Relaxed structures from a DFT study of these cases:
- a 2-atom Bi cluster on monolayer WSe2
- a single Bi adatom on monolayer WSe2
- a 3-atom Bi cluster on monolayer WSe2
- a 4-atom Bi cluster on monolayer WSe2
- a 5-atom Bi cluster on monolayer WSe2
- a 6-atom Bi cluster on monolayer WSe2

They can include metastable forms and reference structures, such as a clean host or a free molecule. Learned potentials proposed many of the starting structures, and made any amorphous part.

A slab (Bi3Se32W16, net moment 1 μB), relaxed in rev-vdW-DF2:
51
Lattice="13.2181 0 0 6.609 11.4472 0 0 0 21.8338" pbc="T T F"
Se 1.652 0.957 1.987
Se 4.957 0.953 1.987
Se 8.262 0.957 1.992
Se 11.565 0.955 1.987
Se 3.304 3.816 1.989
Se 6.613 3.815 1.99
Se 9.91 3.814 1.994
Se 13.219 3.816 1.991
Se 4.956 6.678 1.988
Se 8.262 6.677 1.988
Se 11.565 6.676 1.991
Se 14.87 6.677 1.991
Se 6.609 9.537 1.988
Se 9.913 9.537 1.987
Se 13.218 9.54 1.988
Se 16.523 9.54 1.988
W 0.001 0 3.667
W 6.608 -0.001 3.669
W 1.654 2.862 3.672
W 4.957 2.862 3.668
W 8.259 2.862 3.679
W 11.567 2.861 3.67
W 3.305 5.724 3.671
W 6.609 5.726 3.668
W 9.913 5.725 3.672
W 13.218 5.724 3.673
W 4.957 8.585 3.67
W 8.261 8.584 3.67
W 11.566 8.586 3.67
W 14.87 8.586 3.67
W 9.911 11.445 3.666
W 16.526 11.446 3.669
Se 4.952 0.952 5.343
Se 6.61 9.541 5.35
Se 8.263 0.946 5.351
Se 1.652 0.952 5.352
Se 11.569 0.953 5.351
Se 3.307 3.816 5.354
Se 6.602 3.822 5.353
Se 9.917 3.817 5.354
Se 13.218 3.815 5.353
Se 4.957 6.678 5.352
Se 8.259 6.677 5.354
Se 11.566 6.68 5.353
Se 14.871 6.679 5.352
Se 9.913 9.539 5.351
Se 13.217 9.539 5.354
Se 16.523 9.538 5.352
Bi 8.038 2.636 8.668
Bi 5.345 1.575 8.84
Bi 7.214 1.743 11.251

A slab (Bi4Se32W16), relaxed in r2SCAN+rVV10:
52
Lattice="13.1976 0 0 6.5988 11.4295 0 0 0 21.8" pbc="T T F"
Se 1.651 0.953 2
Se 4.949 0.952 2.002
Se 8.249 0.953 2.006
Se 11.547 0.952 2.002
Se 3.299 3.809 1.999
Se 6.6 3.808 2.002
Se 9.898 3.809 2.002
Se 13.199 3.81 2
Se 4.949 6.669 2.002
Se 8.25 6.668 1.995
Se 11.548 6.664 1.997
Se 14.847 6.667 2.001
Se 6.597 9.525 2.001
Se 9.896 9.527 1.997
Se 13.201 9.527 2.002
Se 16.499 9.525 2.006
W 0 0.001 3.663
W 3.297 0.002 3.664
W 6.597 0 3.668
W 9.898 0 3.669
W 1.648 2.857 3.664
W 4.946 2.857 3.664
W 8.247 2.858 3.669
W 11.549 2.857 3.663
W 3.297 5.712 3.663
W 6.599 5.715 3.662
W 9.899 5.713 3.662
W 13.198 5.712 3.664
W 4.949 8.571 3.669
W 8.248 8.573 3.66
W 11.546 8.571 3.658
W 14.847 8.571 3.667
Se 1.649 0.953 5.329
Se 4.948 0.955 5.33
Se 8.248 0.954 5.334
Se 11.55 0.954 5.33
Se 3.299 3.81 5.329
Se 6.597 3.813 5.33
Se 9.901 3.809 5.332
Se 13.198 3.809 5.329
Se 4.95 6.663 5.33
Se 8.25 6.669 5.319
Se 11.548 6.669 5.324
Se 14.849 6.666 5.329
Se 6.601 9.527 5.332
Se 9.899 9.523 5.323
Se 13.194 9.522 5.33
Se 16.497 9.524 5.334
Bi 8.048 4.831 8.715
Bi 6.541 7.394 8.715
Bi 10.566 6.327 8.915
Bi 9.073 8.867 8.905

A slab (Bi4Se32W16), relaxed in r2SCAN+rVV10:
52
Lattice="13.1976 0 0 6.5988 11.4295 0 0 0 21.8" pbc="T T F"
Se 1.651 0.954 2.005
Se 4.949 0.952 2.005
Se 8.248 0.951 2.005
Se 11.548 0.953 2.003
Se 3.298 3.809 2.004
Se 6.598 3.806 1.997
Se 9.901 3.807 1.998
Se 13.2 3.81 2.005
Se 4.946 6.668 1.997
Se 8.251 6.666 1.987
Se 11.552 6.667 1.999
Se 14.847 6.668 2.003
Se 6.598 9.528 1.999
Se 9.9 9.527 1.999
Se 13.199 9.526 2.005
Se 16.495 9.526 2.004
W 6.598 0 3.669
W 9.898 0 3.669
W 13.197 0.001 3.666
W 1.649 2.857 3.67
W 4.949 2.857 3.667
W 8.248 2.858 3.664
W 11.548 2.857 3.666
W 3.298 5.715 3.665
W 6.597 5.714 3.653
W 9.899 5.713 3.656
W 13.198 5.714 3.667
W 4.948 8.572 3.664
W 8.248 8.571 3.656
W 11.546 8.572 3.664
W 14.846 8.571 3.669
W 9.897 11.428 3.668
Se 1.65 0.951 5.332
Se 4.948 0.954 5.332
Se 8.249 0.956 5.331
Se 11.549 0.954 5.332
Se 3.302 3.811 5.331
Se 6.601 3.816 5.328
Se 9.898 3.813 5.329
Se 13.197 3.811 5.332
Se 4.954 6.666 5.327
Se 8.248 6.664 5.304
Se 11.545 6.667 5.328
Se 14.849 6.666 5.332
Se 6.602 9.523 5.326
Se 9.894 9.519 5.331
Se 13.195 9.523 5.332
Se 16.499 9.524 5.331
Bi 7.119 7.602 8.767
Bi 9.693 6.106 8.947
Bi 7.541 5.618 10.953
Bi 9.038 8.196 10.97

A slab (Bi4Se32W16), relaxed in r2SCAN+rVV10:
52
Lattice="13.1976 0 0 6.5988 11.4295 0 0 0 21.8" pbc="T T F"
Se 1.649 0.953 2.002
Se 4.95 0.953 2.002
Se 8.249 0.952 2.002
Se 11.548 0.952 2.004
Se 3.3 3.809 2.002
Se 6.598 3.81 2.002
Se 9.899 3.808 2
Se 13.198 3.808 1.999
Se 4.95 6.668 2.002
Se 8.248 6.668 1.999
Se 11.548 6.668 1.994
Se 14.849 6.668 2
Se 6.599 9.525 2.004
Se 9.897 9.526 2
Se 13.199 9.526 1.999
Se 16.498 9.525 2.004
W 0 0 3.667
W 3.298 0.001 3.664
W 6.598 -0.001 3.665
W 9.897 0 3.668
W 1.649 2.857 3.665
W 4.948 2.857 3.666
W 8.246 2.856 3.664
W 11.549 2.858 3.665
W 3.3 5.714 3.664
W 6.599 5.714 3.665
W 9.896 5.715 3.66
W 13.197 5.713 3.66
W 4.948 8.571 3.668
W 8.248 8.57 3.666
W 11.548 8.573 3.66
W 14.845 8.573 3.665
Se 1.65 0.954 5.33
Se 4.949 0.952 5.33
Se 8.248 0.953 5.33
Se 11.549 0.954 5.331
Se 3.299 3.81 5.329
Se 6.6 3.81 5.33
Se 9.898 3.811 5.326
Se 13.198 3.812 5.331
Se 4.95 6.666 5.33
Se 8.251 6.666 5.33
Se 11.548 6.668 5.316
Se 14.847 6.666 5.326
Se 6.6 9.524 5.331
Se 9.9 9.525 5.327
Se 13.196 9.524 5.33
Se 16.496 9.524 5.331
Bi 10.28 5.515 8.835
Bi 13.185 6.148 8.842
Bi 11.185 8.347 8.849
Bi 11.546 6.658 11.281

A slab (Bi4Se32W16), relaxed in r2SCAN+rVV10:
52
Lattice="13.1976 0 0 6.5988 11.4295 0 0 0 21.8" pbc="T T F"
Se 1.648 0.953 1.996
Se 4.951 0.952 1.999
Se 8.249 0.953 2.006
Se 11.545 0.951 2.001
Se 3.298 3.809 1.996
Se 6.601 3.81 2.001
Se 9.896 3.808 2
Se 13.197 3.808 1.996
Se 4.95 6.668 2.001
Se 8.248 6.667 1.995
Se 11.548 6.668 1.995
Se 14.848 6.669 1.999
Se 6.596 9.524 2
Se 9.899 9.525 1.995
Se 13.199 9.525 2.003
Se 16.498 9.524 2.006
W 0 0.001 3.663
W 3.298 0.003 3.66
W 6.598 0.001 3.669
W 9.898 0 3.671
W 1.649 2.857 3.662
W 4.947 2.858 3.661
W 8.248 2.859 3.67
W 11.549 2.857 3.663
W 3.298 5.712 3.661
W 6.6 5.715 3.664
W 9.9 5.714 3.661
W 13.199 5.712 3.66
W 4.95 8.571 3.67
W 8.249 8.574 3.661
W 11.547 8.571 3.662
W 14.848 8.571 3.669
Se 1.65 0.953 5.329
Se 4.945 0.954 5.33
Se 8.247 0.954 5.336
Se 11.551 0.954 5.332
Se 3.298 3.809 5.329
Se 6.594 3.811 5.332
Se 9.902 3.811 5.333
Se 13.198 3.81 5.329
Se 4.948 6.663 5.331
Se 8.252 6.669 5.322
Se 11.55 6.665 5.325
Se 14.847 6.663 5.33
Se 6.601 9.527 5.333
Se 9.898 9.528 5.325
Se 13.195 9.523 5.333
Se 16.498 9.523 5.336
Bi 7.989 4.799 8.706
Bi 6.484 7.358 8.713
Bi 10.512 6.294 8.906
Bi 9.019 8.836 8.894

A slab (Bi4Se32W16), relaxed in r2SCAN+rVV10:
52
Lattice="13.1976 0 0 6.5988 11.4295 0 0 0 21.8" pbc="T T F"
Se 4.95 0.95 1.999
Se 1.651 0.952 2
Se 8.249 0.952 1.999
Se 11.549 0.954 2.002
Se 3.3 3.809 1.997
Se 6.599 3.81 1.997
Se 9.9 3.811 2.003
Se 13.196 3.811 2.003
Se 4.949 6.671 1.995
Se 8.25 6.668 2.003
Se 11.548 6.667 2.007
Se 14.846 6.668 2.002
Se 6.601 9.525 2
Se 9.899 9.523 2.004
Se 13.197 9.523 2.003
Se 16.495 9.526 1.999
W -0.001 0 3.664
W 3.298 -0.001 3.665
W 9.898 0 3.663
W 1.648 2.855 3.662
W 4.948 2.853 3.662
W 8.249 2.855 3.662
W 11.547 2.857 3.668
W 3.302 5.718 3.659
W 6.594 5.718 3.66
W 9.896 5.713 3.669
W 13.198 5.713 3.669
W 8.247 8.572 3.667
W 11.547 8.572 3.67
W 14.848 8.572 3.666
W 18.146 8.575 3.661
W 13.198 11.428 3.664
Se 4.95 0.949 5.329
Se 1.65 0.953 5.33
Se 8.249 0.952 5.33
Se 11.548 0.951 5.33
Se 3.299 3.811 5.318
Se 6.599 3.81 5.318
Se 9.896 3.807 5.333
Se 13.201 3.808 5.333
Se 4.948 6.674 5.326
Se 8.245 6.667 5.332
Se 11.548 6.666 5.333
Se 14.851 6.667 5.331
Se 6.597 9.526 5.329
Se 9.897 9.526 5.332
Se 13.2 9.525 5.332
Se 16.498 9.526 5.329
Bi 3.511 2.602 8.746
Bi 6.443 2.591 8.74
Bi 6.453 5.542 9.048
Bi 3.524 5.551 9.05

A slab (Bi4Se32W16), relaxed in r2SCAN+rVV10:
52
Lattice="13.1976 0 0 6.5988 11.4295 0 0 0 21.8" pbc="T T F"
Se 1.649 0.953 2
Se 4.95 0.953 2
Se 8.249 0.953 2.005
Se 11.548 0.953 2.005
Se 3.3 3.81 2
Se 6.601 3.809 2.001
Se 9.899 3.81 2.005
Se 13.197 3.809 2.001
Se 4.95 6.668 2.001
Se 8.249 6.666 2
Se 11.548 6.666 2
Se 14.848 6.667 2
Se 6.598 9.526 2
Se 9.899 9.525 1.993
Se 13.199 9.526 2
Se 16.498 9.527 2.001
W 3.298 -0.001 3.661
W 4.948 2.858 3.664
W 8.247 2.857 3.668
W 11.548 2.857 3.668
W 14.846 2.858 3.663
W 3.298 5.714 3.664
W 6.597 5.713 3.664
W 9.897 5.716 3.666
W 13.197 5.713 3.664
W 8.248 8.571 3.66
W 11.546 8.571 3.661
W 14.848 8.571 3.663
W 18.145 8.571 3.664
W 6.6 11.428 3.666
W 13.195 11.428 3.666
W 16.496 11.428 3.668
Se 1.653 0.953 5.328
Se 4.947 0.953 5.329
Se 8.247 0.952 5.331
Se 11.55 0.952 5.331
Se 3.3 3.811 5.328
Se 6.597 3.811 5.33
Se 9.899 3.812 5.331
Se 13.2 3.811 5.331
Se 4.949 6.667 5.328
Se 8.248 6.67 5.329
Se 11.55 6.67 5.329
Se 14.848 6.667 5.328
Se 6.601 9.522 5.329
Se 9.898 9.524 5.319
Se 13.197 9.522 5.328
Se 16.497 9.523 5.33
Bi 9.867 7.822 8.793
Bi 8.42 10.426 8.763
Bi 11.399 10.377 8.767
Bi 9.894 9.569 11.218

A slab (Bi4Se32W16), relaxed in r2SCAN+rVV10:
52
Lattice="13.1976 0 0 6.5988 11.4295 0 0 0 21.8" pbc="T T F"
Se 1.647 0.953 1.998
Se 4.951 0.953 1.998
Se 8.248 0.953 2.003
Se 11.548 0.953 2.003
Se 3.299 3.811 2
Se 6.6 3.809 2
Se 9.898 3.809 2.003
Se 13.196 3.808 2
Se 4.948 6.667 2
Se 8.249 6.665 1.998
Se 11.547 6.665 1.998
Se 14.849 6.667 2
Se 6.597 9.526 1.998
Se 9.898 9.524 1.993
Se 13.199 9.526 1.998
Se 16.497 9.526 2
W 0.001 0 3.667
W 3.3 0.001 3.659
W 6.598 -0.001 3.666
W 9.898 -0.001 3.668
W 1.65 2.858 3.664
W 4.949 2.858 3.664
W 8.248 2.858 3.668
W 11.548 2.858 3.668
W 3.299 5.715 3.667
W 6.599 5.715 3.664
W 9.898 5.715 3.666
W 13.198 5.715 3.663
W 4.949 8.572 3.664
W 8.248 8.571 3.66
W 11.549 8.572 3.66
W 14.848 8.572 3.664
Se 1.652 0.952 5.33
Se 4.947 0.952 5.33
Se 8.248 0.952 5.333
Se 11.548 0.952 5.333
Se 3.299 3.808 5.331
Se 6.597 3.811 5.331
Se 9.898 3.811 5.333
Se 13.199 3.811 5.331
Se 4.95 6.668 5.331
Se 8.247 6.669 5.33
Se 11.55 6.669 5.33
Se 14.846 6.668 5.331
Se 6.599 9.522 5.33
Se 9.898 9.525 5.317
Se 13.196 9.523 5.33
Se 16.497 9.523 5.331
Bi 11.371 8.646 8.82
Bi 8.395 8.689 8.809
Bi 9.92 11.245 8.813
Bi 9.886 9.528 11.255

A slab (Bi4Se32W16), relaxed in PBEsol:
52
Lattice="13.0828 0 0 6.5414 11.33 0 0 0 21.6103" pbc="T T F"
Se 1.635 0.944 1.95
Se 13.083 3.777 1.95
Se 4.906 0.942 1.957
Se 8.176 0.947 1.964
Se 11.445 0.943 1.955
Se 3.274 3.779 1.953
Se 6.545 3.778 1.96
Se 9.81 3.782 1.961
Se 4.909 6.612 1.961
Se 8.179 6.611 1.971
Se 11.442 6.606 1.959
Se 14.716 6.61 1.957
Se 6.545 9.437 1.96
Se 9.807 9.438 1.96
Se 13.081 9.441 1.964
Se 16.356 9.44 1.964
W 0.003 0.004 3.623
W 3.265 0.003 3.628
W 6.539 0.002 3.635
W 9.813 0.001 3.634
W 1.638 2.834 3.624
W 4.905 2.83 3.627
W 8.178 2.836 3.638
W 11.452 2.834 3.623
W 6.538 5.663 3.637
W 9.818 5.662 3.641
W 13.083 5.659 3.627
W 16.351 5.665 3.628
W 4.91 8.497 3.638
W 8.176 8.504 3.641
W 11.44 8.493 3.629
W 14.719 8.495 3.635
Se 4.9 0.945 5.304
Se 8.177 0.945 5.309
Se 11.453 0.947 5.299
Se 1.634 0.95 5.302
Se 3.269 3.776 5.299
Se 6.536 3.775 5.311
Se 9.818 3.775 5.312
Se 13.088 3.773 5.302
Se 4.902 6.605 5.311
Se 8.166 6.602 5.325
Se 11.457 6.61 5.312
Se 14.716 6.604 5.304
Se 6.542 9.447 5.312
Se 9.817 9.449 5.312
Se 13.08 9.44 5.303
Se 16.354 9.442 5.309
Bi 8.362 4.944 8.207
Bi 6.822 7.61 8.215
Bi 10.768 6.391 8.685
Bi 9.277 8.982 8.658

A slab (Bi4Se32W16), relaxed in rev-vdW-DF2:
52
Lattice="13.2181 0 0 6.609 11.4472 0 0 0 21.8338" pbc="T T F"
Se 1.652 0.953 1.981
Se 4.958 0.953 1.988
Se 8.262 0.955 1.996
Se 11.561 0.951 1.987
Se 3.308 3.818 1.985
Se 6.612 3.816 1.992
Se 9.911 3.817 1.989
Se 13.217 3.816 1.981
Se 4.959 6.68 1.992
Se 8.262 6.677 1.991
Se 11.563 6.675 1.985
Se 14.871 6.679 1.989
Se 6.607 9.537 1.988
Se 9.91 9.539 1.985
Se 13.22 9.54 1.993
Se 16.524 9.539 1.996
W 0.002 0.003 3.663
W 3.301 0.004 3.665
W 6.607 0.001 3.675
W 9.914 0 3.677
W 1.654 2.863 3.663
W 4.955 2.861 3.668
W 8.262 2.864 3.677
W 11.57 2.861 3.663
W 3.303 5.723 3.669
W 6.608 5.723 3.673
W 9.917 5.722 3.672
W 13.219 5.719 3.665
W 4.959 8.585 3.677
W 8.26 8.589 3.67
W 11.562 8.582 3.663
W 14.871 8.583 3.675
Se 1.652 0.959 5.349
Se 11.572 0.957 5.35
Se 3.302 3.814 5.349
Se 13.222 3.813 5.349
Se 11.572 6.678 5.349
Se 9.916 9.543 5.347
Se 4.951 0.955 5.353
Se 8.26 0.955 5.358
Se 6.604 3.815 5.356
Se 9.92 3.814 5.354
Se 4.954 6.673 5.357
Se 8.258 6.675 5.355
Se 14.869 6.673 5.353
Se 6.611 9.545 5.354
Se 13.213 9.537 5.353
Se 16.523 9.538 5.358
Bi 8.414 5.005 8.47
Bi 6.864 7.669 8.537
Bi 9.37 9.092 8.796
Bi 10.873 6.479 8.87

A slab (Bi4Se32W16), relaxed in PBEsol:
52
Lattice="13.0828 0 0 6.5414 11.33 0 0 0 21.6103" pbc="T T F"
Se 1.635 0.944 1.959
Se 4.906 0.944 1.959
Se 8.176 0.944 1.962
Se 11.448 0.944 1.962
Se 3.271 3.776 1.958
Se 6.542 3.776 1.96
Se 9.812 3.777 1.962
Se 13.082 3.776 1.96
Se 4.907 6.609 1.958
Se 8.177 6.609 1.959
Se 11.447 6.609 1.959
Se 14.717 6.609 1.958
Se 6.541 9.442 1.959
Se 9.812 9.442 1.957
Se 13.083 9.442 1.959
Se 16.353 9.442 1.96
W 0.002 -0.001 3.634
W 3.271 0.001 3.631
W 6.54 -0.001 3.634
W 9.812 -0.001 3.635
W 1.636 2.833 3.632
W 4.906 2.833 3.632
W 8.177 2.833 3.634
W 11.448 2.833 3.634
W 3.271 5.665 3.63
W 6.541 5.665 3.632
W 9.812 5.667 3.634
W 13.083 5.666 3.632
W 4.906 8.497 3.632
W 8.176 8.497 3.631
W 11.448 8.497 3.631
W 14.718 8.497 3.632
Se 1.637 0.944 5.308
Se 4.904 0.943 5.308
Se 8.176 0.944 5.307
Se 11.448 0.944 5.307
Se 3.271 3.778 5.305
Se 6.54 3.777 5.305
Se 9.812 3.778 5.307
Se 13.084 3.778 5.305
Se 4.905 6.608 5.305
Se 8.177 6.611 5.308
Se 11.448 6.611 5.308
Se 14.719 6.608 5.305
Se 6.543 9.44 5.308
Se 9.812 9.441 5.301
Se 13.081 9.44 5.308
Se 16.354 9.44 5.305
Bi 9.784 7.742 8.712
Bi 8.336 10.339 8.687
Bi 11.309 10.294 8.689
Bi 9.808 9.481 11.138

A slab (Bi4Se32W16), relaxed in rev-vdW-DF2:
52
Lattice="13.2181 0 0 6.609 11.4472 0 0 0 21.8338" pbc="T T F"
Se 1.651 0.954 1.987
Se 4.958 0.954 1.987
Se 8.261 0.954 1.993
Se 11.565 0.954 1.993
Se 3.304 3.816 1.988
Se 6.61 3.815 1.99
Se 9.913 3.814 1.992
Se 13.217 3.815 1.99
Se 4.957 6.678 1.988
Se 8.261 6.676 1.987
Se 11.566 6.676 1.987
Se 14.87 6.677 1.988
Se 6.607 9.541 1.987
Se 9.914 9.54 1.983
Se 13.219 9.54 1.987
Se 16.523 9.54 1.99
W 0.001 0 3.672
W 3.305 0.002 3.666
W 6.608 0 3.671
W 9.914 0 3.674
W 1.653 2.863 3.67
W 4.957 2.863 3.67
W 8.261 2.862 3.674
W 11.567 2.862 3.674
W 3.305 5.724 3.67
W 6.609 5.724 3.67
W 9.914 5.725 3.67
W 13.219 5.724 3.67
W 4.957 8.585 3.67
W 8.26 8.585 3.665
W 11.568 8.585 3.666
W 14.871 8.585 3.67
Se 9.913 9.539 5.34
Se 1.655 0.954 5.352
Se 4.955 0.954 5.353
Se 8.259 0.953 5.356
Se 11.567 0.953 5.356
Se 3.304 3.816 5.352
Se 6.607 3.816 5.353
Se 9.913 3.818 5.355
Se 13.22 3.817 5.353
Se 4.956 6.677 5.353
Se 8.261 6.68 5.352
Se 11.566 6.679 5.352
Se 14.871 6.677 5.352
Se 6.611 9.537 5.353
Se 13.217 9.537 5.352
Se 16.522 9.537 5.353
Bi 9.883 7.82 8.815
Bi 8.419 10.445 8.792
Bi 11.425 10.4 8.794
Bi 9.908 9.574 11.264

A slab (Bi5Se32W16, net moment 1 μB), relaxed in r2SCAN+rVV10:
53
Lattice="13.1976 0 0 6.5988 11.4295 0 0 0 21.8" pbc="T T F"
Se 1.652 0.949 1.998
Se 4.95 0.954 2.008
Se 8.247 0.951 2.003
Se 11.546 0.951 1.998
Se 3.302 3.808 1.997
Se 6.597 3.808 2.003
Se 9.896 3.811 1.999
Se 13.194 3.812 1.995
Se 4.949 6.667 1.996
Se 8.253 6.668 1.999
Se 11.549 6.669 2.003
Se 14.848 6.669 2.002
Se 6.602 9.526 1.998
Se 9.902 9.527 2.005
Se 13.199 9.524 2.007
Se 16.493 9.525 2
W 3.298 0.001 3.67
W 6.599 0 3.671
W 9.897 -0.001 3.665
W 13.197 0.002 3.662
W 4.947 2.86 3.67
W 8.249 2.856 3.664
W 11.544 2.856 3.659
W 14.843 2.855 3.656
W 3.297 5.71 3.661
W 6.602 5.716 3.662
W 9.899 5.714 3.665
W 13.198 5.714 3.665
W 8.249 8.571 3.664
W 11.548 8.571 3.67
W 14.848 8.571 3.669
W 18.146 8.576 3.657
Se 1.646 0.956 5.33
Se 4.95 0.954 5.335
Se 8.251 0.954 5.332
Se 11.548 0.954 5.327
Se 3.288 3.806 5.323
Se 6.604 3.813 5.333
Se 9.899 3.808 5.329
Se 13.195 3.807 5.32
Se 4.952 6.673 5.313
Se 8.251 6.668 5.328
Se 11.55 6.665 5.333
Se 14.85 6.663 5.335
Se 6.598 9.526 5.326
Se 9.897 9.524 5.333
Se 13.199 9.524 5.334
Se 16.501 9.525 5.331
Bi 4.769 4.831 8.529
Bi 6.074 7.531 8.746
Bi 14.158 4.168 8.976
Bi 7.521 5.309 9.699
Bi 2.892 4.981 10.849

A slab (Bi5Se32W16, net moment 1 μB), relaxed in r2SCAN+rVV10:
53
Lattice="13.1976 0 0 6.5988 11.4295 0 0 0 21.8" pbc="T T F"
Se 1.652 0.952 2.002
Se 4.949 0.952 1.997
Se 8.249 0.953 1.999
Se 11.546 0.953 1.999
Se 3.3 3.812 2
Se 6.599 3.812 2.003
Se 9.899 3.811 2.004
Se 13.197 3.811 2
Se 4.951 6.669 2.002
Se 8.248 6.667 2.004
Se 11.549 6.665 2.001
Se 14.847 6.667 2
Se 6.599 9.524 2.001
Se 9.899 9.525 2
Se 13.199 9.524 1.998
Se 16.498 9.524 2.001
W 6.597 -0.001 3.661
W 9.896 -0.001 3.663
W 4.948 2.854 3.664
W 8.247 2.856 3.665
W 11.548 2.856 3.665
W 14.845 2.859 3.663
W 6.597 5.714 3.668
W 9.898 5.715 3.667
W 13.196 5.714 3.666
W 16.496 5.718 3.663
W 4.949 8.572 3.667
W 8.247 8.572 3.665
W 11.549 8.57 3.662
W 14.847 8.571 3.664
W 9.902 11.428 3.665
W 19.793 11.428 3.663
Se 1.65 0.953 5.325
Se 4.952 0.952 5.33
Se 8.247 0.952 5.328
Se 11.547 0.951 5.327
Se 3.299 3.812 5.324
Se 6.597 3.807 5.331
Se 9.899 3.808 5.33
Se 13.199 3.809 5.331
Se 4.948 6.669 5.331
Se 8.249 6.669 5.331
Se 11.549 6.668 5.33
Se 14.848 6.668 5.329
Se 6.6 9.528 5.333
Se 9.901 9.523 5.325
Se 13.198 9.526 5.327
Se 16.496 9.525 5.329
Bi 13.508 1.459 8.668
Bi 3.211 2.327 8.768
Bi 9.17 10.875 8.773
Bi 3.068 0.847 11.422
Bi 13.381 1.499 11.669

A slab (Bi5Se32W16, net moment 1 μB), relaxed in r2SCAN+rVV10:
53
Lattice="13.1976 0 0 6.5988 11.4295 0 0 0 21.8" pbc="T T F"
Se 1.651 0.953 2.005
Se 4.948 0.954 2.003
Se 8.249 0.951 2
Se 11.55 0.953 2.003
Se 3.3 3.808 2.003
Se 6.596 3.808 2
Se 9.899 3.81 1.998
Se 13.199 3.81 2.003
Se 4.949 6.667 1.999
Se 8.249 6.667 1.998
Se 11.547 6.666 2.001
Se 14.849 6.667 1.998
Se 6.6 9.527 2.002
Se 9.899 9.527 2.002
Se 13.199 9.526 1.998
Se 16.498 9.526 2
W 0 0 3.668
W 3.299 0 3.668
W 6.598 -0.001 3.663
W 9.897 0 3.665
W 1.649 2.857 3.668
W 4.948 2.856 3.667
W 8.248 2.856 3.662
W 11.547 2.858 3.665
W 3.299 5.714 3.663
W 6.598 5.714 3.662
W 9.893 5.712 3.663
W 13.199 5.714 3.664
W 4.949 8.571 3.664
W 8.248 8.571 3.663
W 11.549 8.574 3.663
W 14.846 8.572 3.662
Se 1.65 0.953 5.333
Se 4.951 0.951 5.332
Se 8.249 0.954 5.328
Se 11.547 0.954 5.33
Se 3.299 3.812 5.332
Se 6.601 3.811 5.328
Se 9.897 3.808 5.327
Se 13.197 3.813 5.333
Se 4.95 6.667 5.327
Se 8.246 6.667 5.327
Se 11.547 6.667 5.324
Se 14.85 6.669 5.326
Se 6.599 9.523 5.329
Se 9.9 9.522 5.331
Se 13.2 9.525 5.327
Se 16.497 9.524 5.328
Bi 10.159 5.883 8.676
Bi 13.177 6.059 8.766
Bi 11.589 8.546 8.769
Bi 12.559 7.409 11.413
Bi 10.063 5.824 11.673

A slab (Bi5Se32W16, net moment 1 μB), relaxed in r2SCAN+rVV10:
53
Lattice="13.1976 0 0 6.5988 11.4295 0 0 0 21.8" pbc="T T F"
Se 1.651 0.954 1.996
Se 4.948 0.954 1.996
Se 8.251 0.952 2
Se 11.545 0.953 2
Se 3.299 3.812 2.003
Se 6.599 3.81 2
Se 9.899 3.807 1.996
Se 13.197 3.811 2.002
Se 4.947 6.667 2.004
Se 8.246 6.665 1.996
Se 11.552 6.666 1.997
Se 14.848 6.667 2.006
Se 6.596 9.522 1.995
Se 9.899 9.525 1.994
Se 13.201 9.522 1.997
Se 16.497 9.527 2.006
W 3.299 0 3.662
W 9.899 0.003 3.672
W 1.65 2.856 3.665
W 4.949 2.856 3.665
W 8.249 2.858 3.665
W 11.546 2.857 3.666
W 3.299 5.714 3.671
W 6.598 5.714 3.666
W 9.899 5.715 3.658
W 13.198 5.714 3.668
W 4.95 8.573 3.668
W 8.249 8.573 3.658
W 11.548 8.573 3.66
W 14.847 8.573 3.67
W 6.602 11.428 3.657
W 13.194 11.428 3.659
Se 1.649 0.949 5.328
Se 4.949 0.951 5.329
Se 8.242 0.955 5.33
Se 11.555 0.953 5.33
Se 3.3 3.806 5.333
Se 6.598 3.808 5.333
Se 9.898 3.811 5.328
Se 13.198 3.807 5.333
Se 4.951 6.668 5.334
Se 8.249 6.67 5.324
Se 11.546 6.67 5.325
Se 14.847 6.668 5.335
Se 6.603 9.526 5.328
Se 9.897 9.523 5.325
Se 13.194 9.526 5.33
Se 16.498 9.526 5.337
Bi 9.907 1.654 8.381
Bi 9.905 5.998 8.656
Bi 7.917 3.775 9.12
Bi 11.905 3.782 9.078
Bi 9.931 4.557 11.257

A slab (Bi5Se32W16, net moment 1 μB), relaxed in r2SCAN+rVV10:
53
Lattice="13.1976 0 0 6.5988 11.4295 0 0 0 21.8" pbc="T T F"
Se 1.65 0.952 1.999
Se 4.95 0.954 2.001
Se 8.248 0.955 2.003
Se 11.547 0.954 2.001
Se 3.301 3.808 1.998
Se 6.599 3.809 2.005
Se 9.898 3.809 2.005
Se 13.196 3.808 1.997
Se 4.952 6.666 1.998
Se 8.249 6.667 2.004
Se 11.546 6.666 1.998
Se 14.847 6.668 1.995
Se 6.6 9.523 1.998
Se 9.897 9.523 1.998
Se 13.198 9.527 1.998
Se 16.497 9.527 1.998
W 6.599 0 3.666
W 9.897 0 3.666
W 4.947 2.857 3.668
W 8.248 2.856 3.671
W 11.55 2.857 3.668
W 14.847 2.86 3.663
W 3.299 5.716 3.659
W 6.598 5.715 3.668
W 9.899 5.715 3.668
W 13.198 5.715 3.659
W 4.948 8.571 3.661
W 8.248 8.574 3.667
W 11.549 8.571 3.661
W 14.847 8.573 3.661
W 6.597 11.426 3.663
W 9.9 11.427 3.663
Se 11.549 0.95 5.332
Se 1.65 0.95 5.324
Se 4.947 0.95 5.333
Se 8.248 0.95 5.333
Se 3.296 3.814 5.328
Se 6.596 3.81 5.334
Se 9.901 3.81 5.335
Se 13.201 3.814 5.329
Se 4.946 6.668 5.329
Se 8.249 6.669 5.333
Se 11.552 6.668 5.329
Se 14.847 6.668 5.326
Se 6.594 9.524 5.329
Se 9.903 9.524 5.328
Se 13.198 9.523 5.328
Se 16.497 9.523 5.328
Bi 8.259 10.793 8.616
Bi 3.069 2.043 8.715
Bi 13.313 1.968 8.703
Bi 1.577 2.205 11.36
Bi 8.246 10.675 11.619
